Relaxed structures from a DFT study of the reaction Sc (adatom) + In (top layer) → Sc (top layer) + In (adatom) (incorporation of an adatom) on clean InN(10-10)

They can include metastable forms and reference structures, such as a clean host or a free molecule. Learned potentials proposed many of the starting structures, and made any amorphous part.

A slab (H16In48N48Sc, net moment 0.9 μB), relaxed in r2SCAN+rVV10 with the first 48 atoms held:
113
Lattice="14.1508 0 0 0 11.4112 0 0 0 22.5" pbc="T T F"
H 0 5.147 6
H 3.538 5.147 6
H 7.075 5.147 6
H 10.613 5.147 6
H 0 10.852 6
H 3.538 10.852 6
H 7.075 10.852 6
H 10.613 10.852 6
H 0 2.487 6.701
H 3.538 2.487 6.701
H 7.075 2.487 6.701
H 10.613 2.487 6.701
H 0 8.193 6.701
H 3.538 8.193 6.701
H 7.075 8.193 6.701
H 10.613 8.193 6.701
In 0 0 7.658
In 3.538 0 7.658
In 7.075 0 7.658
In 10.613 0 7.658
N 0 2.165 7.658
N 3.538 2.165 7.658
N 7.075 2.165 7.658
N 10.613 2.165 7.658
In 0 5.706 7.658
In 3.538 5.706 7.658
In 7.075 5.706 7.658
In 10.613 5.706 7.658
N 0 7.87 7.658
N 3.538 7.87 7.658
N 7.075 7.87 7.658
N 10.613 7.87 7.658
In 1.769 2.853 8.68
In 5.307 2.853 8.68
In 8.844 2.853 8.68
In 12.382 2.853 8.68
N 1.769 5.018 8.68
N 5.307 5.018 8.68
N 8.844 5.018 8.68
N 12.382 5.018 8.68
In 1.769 8.558 8.68
In 5.307 8.558 8.68
In 8.844 8.558 8.68
In 12.382 8.558 8.68
N 1.769 10.723 8.68
N 5.307 10.723 8.68
N 8.844 10.723 8.68
N 12.382 10.723 8.68
N 1.755 2.138 10.693
N 5.333 2.128 10.682
N 8.815 2.15 10.728
N 12.383 2.138 10.715
In 1.73 5.674 10.698
In 5.349 5.677 10.698
N 1.76 7.841 10.702
N 5.312 7.846 10.706
N 8.842 7.824 10.708
N 12.39 7.827 10.711
In 1.748 11.374 10.724
In 5.329 11.368 10.724
In 8.844 11.374 10.738
In 12.377 11.361 10.738
In 8.842 5.642 10.76
In 12.391 5.648 10.764
N 3.537 4.965 11.636
In 3.531 8.602 11.65
In 0.005 2.847 11.713
In 3.561 2.798 11.665
In 10.603 2.836 11.715
In -0.001 8.539 11.726
In 10.614 8.541 11.709
In 7.084 8.552 11.714
N 3.537 10.731 11.722
In 7.036 2.84 11.773
N 7.047 5.003 11.826
N 10.619 4.994 11.801
N 7.08 10.709 11.782
N 10.61 10.701 11.771
N 14.148 10.699 11.777
N 0.039 5.007 11.851
In 3.536 5.76 13.555
N 3.595 2.127 13.687
N 3.513 7.878 13.734
N 10.603 2.116 13.809
N 0.017 2.154 13.813
N 0.045 7.791 13.832
N 7.056 7.799 13.803
N 10.615 7.809 13.801
In 3.548 11.388 13.816
N 6.986 2.165 13.869
In 7.034 5.645 13.929
In 10.618 5.656 13.92
In 7.08 11.4 13.889
In 10.612 11.361 13.889
In 14.133 11.388 13.876
In 0.073 5.643 13.971
In 5.301 8.725 14.548
In 1.844 2.829 14.601
In 8.816 2.97 14.589
In 12.37 2.988 14.594
In 8.837 8.693 14.565
In 12.393 8.676 14.58
In 1.771 8.773 14.589
N 5.294 10.748 14.811
N 8.838 10.721 14.828
N 12.386 10.708 14.824
N 1.781 10.804 14.817
N 8.817 5.006 14.852
N 12.427 5.019 14.873
N 5.13 5.154 14.933
In 5.236 2.713 15.024
N 2.015 4.958 15.013
Sc 3.698 4.845 16.18

A slab (H16In48N48Sc), relaxed in r2SCAN+rVV10 with the first 48 atoms held:
113
Lattice="14.1508 0 0 0 11.4112 0 0 0 22.5" pbc="T T F"
H 0 5.147 6
H 3.538 5.147 6
H 7.075 5.147 6
H 10.613 5.147 6
H 0 10.852 6
H 3.538 10.852 6
H 7.075 10.852 6
H 10.613 10.852 6
H 0 2.487 6.701
H 3.538 2.487 6.701
H 7.075 2.487 6.701
H 10.613 2.487 6.701
H 0 8.193 6.701
H 3.538 8.193 6.701
H 7.075 8.193 6.701
H 10.613 8.193 6.701
In 0 0 7.658
In 3.538 0 7.658
In 7.075 0 7.658
In 10.613 0 7.658
N 0 2.165 7.658
N 3.538 2.165 7.658
N 7.075 2.165 7.658
N 10.613 2.165 7.658
In 0 5.706 7.658
In 3.538 5.706 7.658
In 7.075 5.706 7.658
In 10.613 5.706 7.658
N 0 7.87 7.658
N 3.538 7.87 7.658
N 7.075 7.87 7.658
N 10.613 7.87 7.658
In 1.769 2.853 8.68
In 5.307 2.853 8.68
In 8.844 2.853 8.68
In 12.382 2.853 8.68
N 1.769 5.018 8.68
N 5.307 5.018 8.68
N 8.844 5.018 8.68
N 12.382 5.018 8.68
In 1.769 8.558 8.68
In 5.307 8.558 8.68
In 8.844 8.558 8.68
In 12.382 8.558 8.68
N 1.769 10.723 8.68
N 5.307 10.723 8.68
N 8.844 10.723 8.68
N 12.382 10.723 8.68
In 8.935 0.006 10.653
N 1.799 2.15 10.721
N 12.378 2.132 10.709
N 5.312 2.155 10.739
N 8.811 2.168 10.747
In 5.285 5.622 10.739
In 8.855 5.609 10.742
In 1.763 5.669 10.736
In 12.383 5.674 10.737
N 5.269 7.801 10.686
N 8.887 7.787 10.679
N 1.768 7.858 10.713
N 12.371 7.862 10.72
In 5.228 11.403 10.672
In 1.769 11.383 10.754
In 12.382 11.364 10.76
N 7.085 10.549 11.379
In 7.085 8.395 11.621
In 0.011 2.858 11.704
In 10.621 2.858 11.722
In 3.538 8.566 11.711
In 10.597 8.559 11.729
In 14.148 8.573 11.709
In 7.032 2.849 11.827
In 3.558 2.874 11.8
N 3.52 5.026 11.78
N 7.07 4.998 11.8
N 10.625 5.011 11.79
N 14.145 5.017 11.772
N 0.001 10.73 11.804
N 3.559 10.732 11.83
N 10.58 10.727 11.845
In 7.215 11.199 13.28
N 10.617 2.149 13.815
N 14.149 2.156 13.801
N 0.004 7.871 13.799
N 3.553 7.884 13.808
N 7.105 7.907 13.763
N 10.571 7.903 13.839
In 0.003 0.006 13.923
In 3.573 0.093 13.916
N 3.614 2.23 13.882
In 0.001 5.708 13.886
In 3.543 5.688 13.888
In 7.031 5.695 13.907
In 10.603 5.724 13.888
In 10.582 0.012 13.963
N 7.095 1.904 13.971
In 1.783 3.041 14.566
In 8.847 3.035 14.584
In 12.392 3.06 14.565
In 5.326 8.692 14.588
In 12.387 8.729 14.587
In 1.774 8.758 14.564
In 8.826 8.734 14.712
N 1.761 5.071 14.832
N 5.287 5.086 14.836
N 8.826 5.053 14.802
N 12.37 5.085 14.833
N 1.819 10.784 14.844
N 5.523 10.815 14.766
N 12.359 10.759 14.868
N 8.624 10.866 14.933
In 5.234 3.05 15.286
Sc 6.84 0.627 15.671

A slab (H16In48N48Sc, net moment 1 μB), relaxed in r2SCAN+rVV10 with the first 48 atoms held:
113
Lattice="14.1508 0 0 0 11.4112 0 0 0 22.5" pbc="T T F"
H 0 5.147 6
H 3.538 5.147 6
H 7.075 5.147 6
H 10.613 5.147 6
H 0 10.852 6
H 3.538 10.852 6
H 7.075 10.852 6
H 10.613 10.852 6
H 0 2.487 6.701
H 3.538 2.487 6.701
H 7.075 2.487 6.701
H 10.613 2.487 6.701
H 0 8.193 6.701
H 3.538 8.193 6.701
H 7.075 8.193 6.701
H 10.613 8.193 6.701
In 0 0 7.658
In 3.538 0 7.658
In 7.075 0 7.658
In 10.613 0 7.658
N 0 2.165 7.658
N 3.538 2.165 7.658
N 7.075 2.165 7.658
N 10.613 2.165 7.658
In 0 5.706 7.658
In 3.538 5.706 7.658
In 7.075 5.706 7.658
In 10.613 5.706 7.658
N 0 7.87 7.658
N 3.538 7.87 7.658
N 7.075 7.87 7.658
N 10.613 7.87 7.658
In 1.769 2.853 8.68
In 5.307 2.853 8.68
In 8.844 2.853 8.68
In 12.382 2.853 8.68
N 1.769 5.018 8.68
N 5.307 5.018 8.68
N 8.844 5.018 8.68
N 12.382 5.018 8.68
In 1.769 8.558 8.68
In 5.307 8.558 8.68
In 8.844 8.558 8.68
In 12.382 8.558 8.68
N 1.769 10.723 8.68
N 5.307 10.723 8.68
N 8.844 10.723 8.68
N 12.382 10.723 8.68
N 1.803 2.132 10.703
N 5.306 2.132 10.705
N 8.828 2.139 10.712
N 12.363 2.125 10.696
In 1.798 5.673 10.708
In 5.302 5.654 10.748
In 12.351 5.671 10.711
N 1.771 7.845 10.711
N 5.303 7.832 10.706
N 8.846 7.832 10.71
N 12.38 7.844 10.709
In 1.787 11.364 10.729
In 5.309 11.361 10.735
In 8.839 11.365 10.736
In 12.366 11.359 10.731
In 8.852 5.653 10.754
In 0.004 2.799 11.649
In 10.602 2.847 11.696
In 3.564 2.865 11.724
In 7.056 2.857 11.728
N 0 4.956 11.655
In 3.545 8.532 11.725
In 7.072 8.531 11.716
In 10.608 8.548 11.716
In 0 8.587 11.681
N 3.515 5.023 11.819
N 7.077 5.013 11.78
N 10.636 5.006 11.83
N 0.002 10.731 11.753
N 3.543 10.691 11.772
N 7.073 10.691 11.768
N 10.607 10.704 11.776
In 0.01 5.695 13.63
N 10.614 2.132 13.79
N 14.148 2.126 13.75
N 3.572 2.171 13.808
N 7.028 2.159 13.806
N 0.005 7.833 13.77
N 3.554 7.8 13.836
N 7.041 7.801 13.819
N 10.626 7.817 13.814
In 3.548 5.634 13.95
In 7.035 5.626 13.905
In 3.525 11.407 13.854
In 7.092 11.401 13.856
In 10.606 11.374 13.885
In 14.149 11.375 13.863
In 10.642 5.672 13.953
In 1.766 2.966 14.524
In 12.386 2.969 14.544
In 8.827 2.997 14.554
In 1.78 8.72 14.562
In 8.828 8.687 14.566
In 12.387 8.727 14.572
In 5.306 8.773 14.578
N 5.288 4.735 14.711
Sc 5.307 2.802 14.777
N 8.848 5.025 14.848
N 1.768 10.748 14.817
N 8.837 10.719 14.819
N 5.304 10.809 14.835
N 12.387 10.753 14.829
N 1.642 5.026 14.905
N 12.53 5.028 14.91
In 0.01 5.395 16.644

A slab (H16In48N48Sc, net moment 1 μB), relaxed in r2SCAN+rVV10 with the first 48 atoms held:
113
Lattice="14.1508 0 0 0 11.4112 0 0 0 22.5" pbc="T T F"
H 0 5.147 6
H 3.538 5.147 6
H 7.075 5.147 6
H 10.613 5.147 6
H 0 10.852 6
H 3.538 10.852 6
H 7.075 10.852 6
H 10.613 10.852 6
H 0 2.487 6.701
H 3.538 2.487 6.701
H 7.075 2.487 6.701
H 10.613 2.487 6.701
H 0 8.193 6.701
H 3.538 8.193 6.701
H 7.075 8.193 6.701
H 10.613 8.193 6.701
In 0 0 7.658
In 3.538 0 7.658
In 7.075 0 7.658
In 10.613 0 7.658
N 0 2.165 7.658
N 3.538 2.165 7.658
N 7.075 2.165 7.658
N 10.613 2.165 7.658
In 0 5.706 7.658
In 3.538 5.706 7.658
In 7.075 5.706 7.658
In 10.613 5.706 7.658
N 0 7.87 7.658
N 3.538 7.87 7.658
N 7.075 7.87 7.658
N 10.613 7.87 7.658
In 1.769 2.853 8.68
In 5.307 2.853 8.68
In 8.844 2.853 8.68
In 12.382 2.853 8.68
N 1.769 5.018 8.68
N 5.307 5.018 8.68
N 8.844 5.018 8.68
N 12.382 5.018 8.68
In 1.769 8.558 8.68
In 5.307 8.558 8.68
In 8.844 8.558 8.68
In 12.382 8.558 8.68
N 1.769 10.723 8.68
N 5.307 10.723 8.68
N 8.844 10.723 8.68
N 12.382 10.723 8.68
N 1.788 2.145 10.714
N 5.304 2.123 10.706
N 8.833 2.13 10.713
N 12.381 2.138 10.707
In 1.782 5.654 10.73
In 5.31 5.658 10.731
In 8.845 5.656 10.737
In 12.366 5.653 10.733
N 1.787 7.833 10.7
N 5.307 7.841 10.706
N 8.844 7.841 10.71
N 12.364 7.832 10.698
In 1.803 11.383 10.707
In 12.35 11.378 10.708
In 5.301 11.358 10.752
In 8.846 11.362 10.753
In 10.605 2.837 11.709
In 0.006 2.876 11.674
In 3.564 2.855 11.74
In 7.056 2.853 11.729
In 0 8.51 11.657
In 3.546 8.541 11.712
In 7.073 8.534 11.717
In 10.607 8.558 11.704
N 0.001 10.667 11.651
N 0 5.021 11.756
N 3.54 5.01 11.766
N 7.078 5.009 11.76
N 10.609 4.993 11.779
N 3.516 10.703 11.824
N 7.074 10.693 11.786
N 10.634 10.717 11.828
In 14.147 11.394 13.629
N -0.001 2.123 13.764
N 3.558 2.143 13.825
N 10.633 2.107 13.808
N 7.037 2.151 13.809
N 0.005 7.839 13.757
N 3.569 7.825 13.818
N 7.041 7.803 13.816
N 10.61 7.844 13.797
In 3.584 5.635 13.88
In 7.034 5.621 13.882
In 0.008 5.677 13.862
In 10.599 5.676 13.884
In 3.479 11.403 13.922
In 7.095 11.404 13.877
In 10.647 11.372 13.954
In 1.768 3.028 14.541
In 8.842 2.997 14.546
In 1.78 8.659 14.548
In 12.388 3.031 14.561
In 8.817 8.687 14.576
In 12.388 8.665 14.557
In 5.317 8.776 14.583
N 5.302 4.721 14.668
Sc 5.306 2.798 14.77
N 8.83 5.025 14.822
N 1.779 5.053 14.817
N 12.388 5.055 14.821
N 8.855 10.719 14.847
N 1.626 10.724 14.903
N 12.526 10.727 14.916
N 5.287 10.811 14.858
In 0 11.11 16.645

A slab (H16In48N48Sc, net moment 1 μB), relaxed in r2SCAN+rVV10 with the first 48 atoms held:
113
Lattice="14.1508 0 0 0 11.4112 0 0 0 22.5" pbc="T T F"
H 0 5.147 6
H 3.538 5.147 6
H 7.075 5.147 6
H 10.613 5.147 6
H 0 10.852 6
H 3.538 10.852 6
H 7.075 10.852 6
H 10.613 10.852 6
H 0 2.487 6.701
H 3.538 2.487 6.701
H 7.075 2.487 6.701
H 10.613 2.487 6.701
H 0 8.193 6.701
H 3.538 8.193 6.701
H 7.075 8.193 6.701
H 10.613 8.193 6.701
In 0 0 7.658
In 3.538 0 7.658
In 7.075 0 7.658
In 10.613 0 7.658
N 0 2.165 7.658
N 3.538 2.165 7.658
N 7.075 2.165 7.658
N 10.613 2.165 7.658
In 0 5.706 7.658
In 3.538 5.706 7.658
In 7.075 5.706 7.658
In 10.613 5.706 7.658
N 0 7.87 7.658
N 3.538 7.87 7.658
N 7.075 7.87 7.658
N 10.613 7.87 7.658
In 1.769 2.853 8.68
In 5.307 2.853 8.68
In 8.844 2.853 8.68
In 12.382 2.853 8.68
N 1.769 5.018 8.68
N 5.307 5.018 8.68
N 8.844 5.018 8.68
N 12.382 5.018 8.68
In 1.769 8.558 8.68
In 5.307 8.558 8.68
In 8.844 8.558 8.68
In 12.382 8.558 8.68
N 1.769 10.723 8.68
N 5.307 10.723 8.68
N 8.844 10.723 8.68
N 12.382 10.723 8.68
N 1.785 2.137 10.709
N 5.301 2.125 10.699
N 8.826 2.134 10.705
N 12.389 2.127 10.699
In 1.766 5.657 10.741
In 5.307 5.668 10.728
In 8.843 5.669 10.721
In 12.385 5.667 10.732
N 1.77 7.836 10.708
N 5.325 7.843 10.708
N 8.843 7.84 10.702
N 12.367 7.843 10.71
In 1.772 11.363 10.735
In 5.304 11.354 10.733
In 8.839 11.363 10.731
In 12.386 11.355 10.735
In 0.007 2.845 11.689
In 7.049 2.842 11.71
In 10.612 2.821 11.675
In 3.558 2.861 11.719
In 3.549 8.53 11.706
In 7.098 8.546 11.744
In 14.146 8.549 11.698
In 10.588 8.568 11.727
N 3.542 5.015 11.767
N 7.088 4.998 11.758
N 10.603 4.977 11.75
N 14.144 5 11.781
N 0.004 10.704 11.766
N 3.538 10.688 11.761
N 7.072 10.701 11.756
N 10.612 10.72 11.757
N 7.03 2.145 13.793
N 10.623 2.107 13.771
N 14.146 2.114 13.776
N 3.581 2.155 13.793
In 6.995 5.655 13.828
In 10.643 5.698 13.796
N 0.005 7.823 13.787
N 3.572 7.8 13.808
N 7.072 7.815 13.815
N 10.582 7.839 13.786
In 3.523 11.397 13.848
In 3.579 5.625 13.894
In 0.003 5.672 13.9
In 10.599 11.334 13.88
In 7.107 11.366 13.851
In 14.147 11.364 13.881
In 8.839 2.934 14.494
In 1.774 2.996 14.514
In 12.385 3.005 14.537
In 1.788 8.699 14.535
In 12.367 8.697 14.539
In 5.322 8.769 14.544
N 5.322 4.724 14.693
Sc 5.304 2.789 14.762
N 1.781 5.015 14.826
N 8.838 4.995 14.83
N 12.353 5.03 14.838
N 1.776 10.723 14.811
N 8.838 10.696 14.8
N 12.381 10.72 14.821
N 5.306 10.801 14.822
In 8.833 8.62 14.895
In 8.927 6.087 16.742

A slab (H16In48N48Sc, net moment 1 μB), relaxed in r2SCAN+rVV10 with the first 48 atoms held:
113
Lattice="14.1508 0 0 0 11.4112 0 0 0 22.5" pbc="T T F"
H 0 5.147 6
H 3.538 5.147 6
H 7.075 5.147 6
H 10.613 5.147 6
H 0 10.852 6
H 3.538 10.852 6
H 7.075 10.852 6
H 10.613 10.852 6
H 0 2.487 6.701
H 3.538 2.487 6.701
H 7.075 2.487 6.701
H 10.613 2.487 6.701
H 0 8.193 6.701
H 3.538 8.193 6.701
H 7.075 8.193 6.701
H 10.613 8.193 6.701
In 0 0 7.658
In 3.538 0 7.658
In 7.075 0 7.658
In 10.613 0 7.658
N 0 2.165 7.658
N 3.538 2.165 7.658
N 7.075 2.165 7.658
N 10.613 2.165 7.658
In 0 5.706 7.658
In 3.538 5.706 7.658
In 7.075 5.706 7.658
In 10.613 5.706 7.658
N 0 7.87 7.658
N 3.538 7.87 7.658
N 7.075 7.87 7.658
N 10.613 7.87 7.658
In 1.769 2.853 8.68
In 5.307 2.853 8.68
In 8.844 2.853 8.68
In 12.382 2.853 8.68
N 1.769 5.018 8.68
N 5.307 5.018 8.68
N 8.844 5.018 8.68
N 12.382 5.018 8.68
In 1.769 8.558 8.68
In 5.307 8.558 8.68
In 8.844 8.558 8.68
In 12.382 8.558 8.68
N 1.769 10.723 8.68
N 5.307 10.723 8.68
N 8.844 10.723 8.68
N 12.382 10.723 8.68
N 1.783 2.145 10.714
N 5.308 2.137 10.707
N 8.824 2.131 10.715
N 12.386 2.125 10.708
In 1.748 5.654 10.73
In 5.324 5.656 10.724
In 8.851 5.656 10.737
In 12.379 5.655 10.74
N 1.75 7.833 10.699
N 5.326 7.833 10.696
N 8.844 7.842 10.71
N 12.383 7.841 10.708
In 1.736 11.384 10.704
In 5.34 11.378 10.705
In 8.838 11.363 10.753
In 12.386 11.358 10.755
N 3.537 10.649 11.638
In 0.001 2.838 11.713
In 10.608 2.836 11.702
In 3.557 2.896 11.702
In 7.058 2.854 11.742
N 3.536 5.04 11.742
In 3.54 8.49 11.664
In 7.081 8.543 11.712
In 10.614 8.551 11.71
In 14.145 8.558 11.706
N 7.083 5.009 11.765
N 10.614 4.994 11.774
N 14.146 4.995 11.78
N 0.025 10.717 11.829
N 7.052 10.706 11.825
N 10.612 10.707 11.79
In 3.524 0.017 13.585
N 0.022 2.11 13.811
N 10.613 2.112 13.795
N 3.576 2.151 13.777
N 7.012 2.152 13.833
N 0.01 7.846 13.8
N 3.57 7.819 13.776
N 7.042 7.82 13.815
N 10.61 7.825 13.797
In 7.061 0 13.924
In 3.58 5.637 13.857
In 7.041 5.632 13.879
In 0.002 5.676 13.885
In 10.607 5.664 13.888
In 10.613 11.369 13.91
In 0.029 11.375 13.95
In 5.303 8.75 14.543
In 1.784 3.028 14.553
In 8.837 2.997 14.551
In 12.385 2.997 14.57
In 1.795 8.657 14.553
In 8.836 8.688 14.575
In 12.373 8.695 14.59
N 5.301 4.75 14.664
Sc 5.29 2.833 14.777
N 8.827 5.025 14.823
N 12.385 5.025 14.826
N 1.793 5.054 14.818
N 8.819 10.72 14.847
N 1.923 10.729 14.894
N 12.401 10.725 14.861
N 5.152 10.809 14.904
In 3.455 11.318 16.567

A slab (H16In48N48Sc, net moment 1 μB), relaxed in r2SCAN+rVV10 with the first 48 atoms held:
113
Lattice="14.1508 0 0 0 11.4112 0 0 0 22.5" pbc="T T F"
H 0 5.147 6
H 3.538 5.147 6
H 7.075 5.147 6
H 10.613 5.147 6
H 0 10.852 6
H 3.538 10.852 6
H 7.075 10.852 6
H 10.613 10.852 6
H 0 2.487 6.701
H 3.538 2.487 6.701
H 7.075 2.487 6.701
H 10.613 2.487 6.701
H 0 8.193 6.701
H 3.538 8.193 6.701
H 7.075 8.193 6.701
H 10.613 8.193 6.701
In 0 0 7.658
In 3.538 0 7.658
In 7.075 0 7.658
In 10.613 0 7.658
N 0 2.165 7.658
N 3.538 2.165 7.658
N 7.075 2.165 7.658
N 10.613 2.165 7.658
In 0 5.706 7.658
In 3.538 5.706 7.658
In 7.075 5.706 7.658
In 10.613 5.706 7.658
N 0 7.87 7.658
N 3.538 7.87 7.658
N 7.075 7.87 7.658
N 10.613 7.87 7.658
In 1.769 2.853 8.68
In 5.307 2.853 8.68
In 8.844 2.853 8.68
In 12.382 2.853 8.68
N 1.769 5.018 8.68
N 5.307 5.018 8.68
N 8.844 5.018 8.68
N 12.382 5.018 8.68
In 1.769 8.558 8.68
In 5.307 8.558 8.68
In 8.844 8.558 8.68
In 12.382 8.558 8.68
N 1.769 10.723 8.68
N 5.307 10.723 8.68
N 8.844 10.723 8.68
N 12.382 10.723 8.68
N 1.786 2.136 10.712
N 5.321 2.135 10.705
N 8.827 2.139 10.704
N 12.364 2.138 10.71
In 12.386 5.647 10.737
In 1.767 5.651 10.737
In 5.302 5.651 10.729
In 8.848 5.653 10.731
N 1.769 7.837 10.707
N 5.3 7.833 10.699
N 8.844 7.835 10.702
N 12.389 7.832 10.702
In 1.773 11.369 10.741
In 5.305 11.373 10.73
In 8.84 11.38 10.719
In 12.385 11.374 10.732
In -0.001 2.836 11.693
In 3.568 2.851 11.728
In 10.58 2.854 11.727
N 7.077 5.025 11.746
In 3.539 8.54 11.703
In 7.068 8.517 11.692
In 10.618 8.535 11.683
In 0.002 8.557 11.695
In 7.075 2.873 11.75
N 0.002 4.992 11.768
N 3.534 5.007 11.757
N 10.615 5.007 11.761
N 3.546 10.697 11.776
N 7.085 10.676 11.754
N 10.601 10.691 11.754
N 14.146 10.711 11.779
In 7.062 0.023 13.783
N 3.579 2.148 13.808
N 10.577 2.13 13.794
N 14.149 2.113 13.786
N 7.046 2.167 13.791
N 0.001 7.823 13.78
N 3.573 7.803 13.8
N 7.035 7.793 13.796
N 10.617 7.814 13.776
In 10.647 11.397 13.808
In 3.584 5.621 13.876
In 7.052 5.584 13.874
In 10.592 5.63 13.88
In 0.004 5.662 13.88
In -0.001 11.371 13.901
In 3.522 11.403 13.872
In 1.775 3.009 14.519
In 12.364 2.996 14.535
In 8.827 8.616 14.514
In 1.786 8.683 14.537
In 12.385 8.7 14.544
In 5.305 8.773 14.545
N 5.308 4.723 14.659
Sc 5.324 2.796 14.763
N 1.786 5.031 14.814
N 8.83 5.004 14.806
N 12.381 5.02 14.814
N 1.776 10.706 14.825
N 8.839 10.685 14.826
N 12.356 10.726 14.844
N 5.334 10.803 14.846
In 8.823 2.924 14.872
In 8.836 0.352 16.747

A slab (H16In48N48Sc, net moment 1 μB), relaxed in r2SCAN+rVV10 with the first 48 atoms held:
113
Lattice="14.1508 0 0 0 11.4112 0 0 0 22.5" pbc="T T F"
H 0 5.147 6
H 3.538 5.147 6
H 7.075 5.147 6
H 10.613 5.147 6
H 0 10.852 6
H 3.538 10.852 6
H 7.075 10.852 6
H 10.613 10.852 6
H 0 2.487 6.701
H 3.538 2.487 6.701
H 7.075 2.487 6.701
H 10.613 2.487 6.701
H 0 8.193 6.701
H 3.538 8.193 6.701
H 7.075 8.193 6.701
H 10.613 8.193 6.701
In 0 0 7.658
In 3.538 0 7.658
In 7.075 0 7.658
In 10.613 0 7.658
N 0 2.165 7.658
N 3.538 2.165 7.658
N 7.075 2.165 7.658
N 10.613 2.165 7.658
In 0 5.706 7.658
In 3.538 5.706 7.658
In 7.075 5.706 7.658
In 10.613 5.706 7.658
N 0 7.87 7.658
N 3.538 7.87 7.658
N 7.075 7.87 7.658
N 10.613 7.87 7.658
In 1.769 2.853 8.68
In 5.307 2.853 8.68
In 8.844 2.853 8.68
In 12.382 2.853 8.68
N 1.769 5.018 8.68
N 5.307 5.018 8.68
N 8.844 5.018 8.68
N 12.382 5.018 8.68
In 1.769 8.558 8.68
In 5.307 8.558 8.68
In 8.844 8.558 8.68
In 12.382 8.558 8.68
N 1.769 10.723 8.68
N 5.307 10.723 8.68
N 8.844 10.723 8.68
N 12.382 10.723 8.68
N 1.78 2.133 10.708
N 5.307 2.123 10.693
N 8.833 2.133 10.708
N 12.382 2.131 10.704
In 1.767 5.666 10.732
In 5.307 5.671 10.715
In 8.846 5.666 10.732
In 12.382 5.656 10.744
N 1.786 7.843 10.71
N 5.307 7.84 10.699
N 8.827 7.843 10.71
N 12.382 7.835 10.707
In 1.769 11.36 10.735
In 5.307 11.357 10.729
In 8.844 11.36 10.735
In 12.382 11.358 10.737
In 0.005 2.847 11.689
In 3.559 2.831 11.71
In 7.055 2.831 11.709
In 10.608 2.847 11.689
N 3.549 4.988 11.745
N 7.065 4.988 11.745
In 0.008 8.546 11.699
In 10.605 8.546 11.699
In 3.564 8.554 11.736
In 7.049 8.554 11.736
N 0.007 5.002 11.779
N 10.606 5.002 11.779
N 0 10.702 11.763
N 3.539 10.71 11.759
N 7.074 10.71 11.759
N 10.613 10.702 11.763
N 0.007 2.114 13.776
N 10.606 2.114 13.776
N 3.611 2.154 13.8
N 7.002 2.154 13.8
In 3.541 5.658 13.807
In 7.073 5.657 13.807
N 0.007 7.822 13.79
N 3.586 7.818 13.799
N 7.027 7.818 13.799
N 10.606 7.822 13.79
In 0.011 5.668 13.899
In 10.602 5.668 13.899
In 0.005 11.364 13.877
In 3.553 11.362 13.861
In 7.06 11.363 13.861
In 10.608 11.364 13.877
In 1.786 2.989 14.514
In 8.827 2.989 14.514
In 12.382 2.994 14.537
In 1.801 8.696 14.534
In 8.812 8.696 14.534
In 12.382 8.707 14.543
Sc 5.306 2.776 14.765
N 5.307 4.803 14.793
N 1.806 5.012 14.827
N 8.807 5.012 14.827
N 12.382 5.014 14.825
N 1.781 10.723 14.804
N 8.833 10.723 14.804
N 12.382 10.729 14.818
N 5.306 10.752 14.838
In 5.307 8.658 14.907
In 5.307 5.997 16.674

A slab (H16In48N48Sc, net moment 1 μB), relaxed in r2SCAN+rVV10 with the first 48 atoms held:
113
Lattice="14.1508 0 0 0 11.4112 0 0 0 22.5" pbc="T T F"
H 0 5.147 6
H 3.538 5.147 6
H 7.075 5.147 6
H 10.613 5.147 6
H 0 10.852 6
H 3.538 10.852 6
H 7.075 10.852 6
H 10.613 10.852 6
H 0 2.487 6.701
H 3.538 2.487 6.701
H 7.075 2.487 6.701
H 10.613 2.487 6.701
H 0 8.193 6.701
H 3.538 8.193 6.701
H 7.075 8.193 6.701
H 10.613 8.193 6.701
In 0 0 7.658
In 3.538 0 7.658
In 7.075 0 7.658
In 10.613 0 7.658
N 0 2.165 7.658
N 3.538 2.165 7.658
N 7.075 2.165 7.658
N 10.613 2.165 7.658
In 0 5.706 7.658
In 3.538 5.706 7.658
In 7.075 5.706 7.658
In 10.613 5.706 7.658
N 0 7.87 7.658
N 3.538 7.87 7.658
N 7.075 7.87 7.658
N 10.613 7.87 7.658
In 1.769 2.853 8.68
In 5.307 2.853 8.68
In 8.844 2.853 8.68
In 12.382 2.853 8.68
N 1.769 5.018 8.68
N 5.307 5.018 8.68
N 8.844 5.018 8.68
N 12.382 5.018 8.68
In 1.769 8.558 8.68
In 5.307 8.558 8.68
In 8.844 8.558 8.68
In 12.382 8.558 8.68
N 1.769 10.723 8.68
N 5.307 10.723 8.68
N 8.844 10.723 8.68
N 12.382 10.723 8.68
N 1.79 2.131 10.715
N 5.305 2.137 10.708
N 8.83 2.145 10.714
N 12.378 2.125 10.707
In 1.762 5.656 10.737
In 5.289 5.656 10.724
In 8.865 5.654 10.73
In 12.384 5.655 10.74
N 1.769 7.842 10.71
N 5.287 7.833 10.696
N 8.864 7.833 10.699
N 12.381 7.841 10.709
In 5.272 11.378 10.704
In 8.878 11.384 10.703
In 1.775 11.363 10.753
In 12.377 11.358 10.755
N 7.077 10.647 11.632
In 0.005 2.836 11.702
In 10.613 2.839 11.712
In 3.555 2.854 11.743
In 7.055 2.898 11.701
N 7.078 5.041 11.742
In 3.533 8.543 11.713
In 7.074 8.488 11.664
In -0.001 8.551 11.71
In 10.618 8.558 11.708
N -0.001 4.994 11.773
N 3.53 5.009 11.765
N 10.617 4.995 11.781
N 0.001 10.707 11.791
N 3.561 10.706 11.825
N 10.588 10.717 11.83
In 7.093 0.015 13.576
N 0 2.111 13.795
N 7.036 2.149 13.776
N 10.593 2.11 13.811
N 3.602 2.152 13.835
N 0.004 7.825 13.797
N 3.572 7.821 13.816
N 7.045 7.819 13.777
N 10.6 7.848 13.803
In 3.552 0 13.924
In 3.572 5.632 13.879
In 7.035 5.638 13.858
In 0.007 5.664 13.887
In 10.61 5.677 13.887
In -0.001 11.368 13.911
In 10.584 11.376 13.952
In 8.829 3.026 14.548
In 5.313 8.748 14.546
In 1.776 2.997 14.55
In 12.38 2.998 14.571
In 1.778 8.687 14.577
In 8.817 8.66 14.56
In 12.39 8.693 14.592
N 5.313 4.75 14.662
Sc 5.324 2.833 14.78
N 1.787 5.025 14.822
N 12.379 5.026 14.825
N 8.82 5.051 14.819
N 1.794 10.719 14.846
N 8.687 10.733 14.894
N 12.363 10.724 14.862
N 5.463 10.809 14.9
In 7.134 11.357 16.544
